Computed properties of VMoP2 (Pmc21)

VMoP2 was derived from VWP2 (Pmc21; itself a constructed crystal) by replacing W by Mo.

We optimised the atoms and lattice with plane-wave r2SCAN, keeping the symmetry. For comparison we relaxed it with the hybrid HSE06 and PBEsol.

Computing times, on virtual CPUs of a shared AMD EPYC server
Method | k-points | One run
r2SCAN | 12×6×7 | 98 s on 1 CPU
PBEsol | 12×6×7 | 61 s on 1 CPU
r2SCAN+SOC | 12×6×7 | 1.9 min on 2 CPUs
HSE06 | 10×5×6 | 79 s on 4 CPUs
PBEsol+DMFT (w2dynamics) | 12×6×6 | not given
One run is the wall time to compute the 8-atom cell from scratch, at fixed geometry with those k-points, plus any analysis of its bands, orbitals and charges, which differs between methods. DMFT's k-points and times are for primitive cells, which can have fewer atoms, and one run covers its bands and all the iterations of its loop.

The formation energy's elemental references include orthorhombic P. The resistivity is only the part that phonons cause in a perfect, ordered crystal, by the Boltzmann equation with harmonic phonons and no thermal expansion. In tests, half of 74 compounds measured 1.1 to 2 times r2SCAN's value, or 1.2 to 2.1 times PBEsol's, in part from their defects. A quarter measured more, carbides often several times as much, and a few about a third less than was computed. With a mean free path under about 3 nm a real metal's resistivity begins to saturate. That is left out, and may be why PBEsol puts titanium's and vanadium's about 25% high. Vanadium's is 60% high in r2SCAN, which makes its coupling too strong. The mean over directions is the inverse of the mean conductivity, and is near a polycrystal's value. HSE06 tends to make a metal's bands too wide and its moments too large, so a GGA is often nearer to measurement.

Orthorhombic, Pmc21 (No. 26), with a = 3.228 Å, b = 6.175 Å, c = 5.597 Å
P 2a (0, 0.691, 0.180), 2b (1/2, 0.175, 0.302)
V 2a (0, 0.060, 0)
Mo 2b (1/2, 0.563, 0.483)

Property | Method and value
Formation energy (eV/atom) | r2SCAN gives −0.756, HSE06 gives −0.799, PBEsol gives −0.808
Volume per atom (Å³) | r2SCAN gives 13.95, HSE06 gives 13.59, PBEsol gives 13.54
Resistivity from phonons at 300 K (mean over directions), in μΩ cm | r2SCAN gives 72.0, PBEsol gives 51.8
Bulk modulus (GPa) | PBEsol gives 195

It has no band gap in r2SCAN, and the states at the Fermi level are mainly V d and Mo d. It has none in HSE06 either. Dynamical mean-field theory (PBEsol+DMFT in w2dynamics; U = 3.2 eV and J = 0.53 eV on Mo d; U = 4.9 eV and J = 0.64 eV on V d; a static U of 2 eV on P p) describes the paramagnet at 600 K. Such results depend on U and J, and some true Mott insulators stay metals. The paramagnet is a Fermi liquid. It has a mass enhancement of 1.2 and no large unscreened d moment.

At 0 K, r2SCAN finds no imaginary vibration in a supercell of 128 atoms.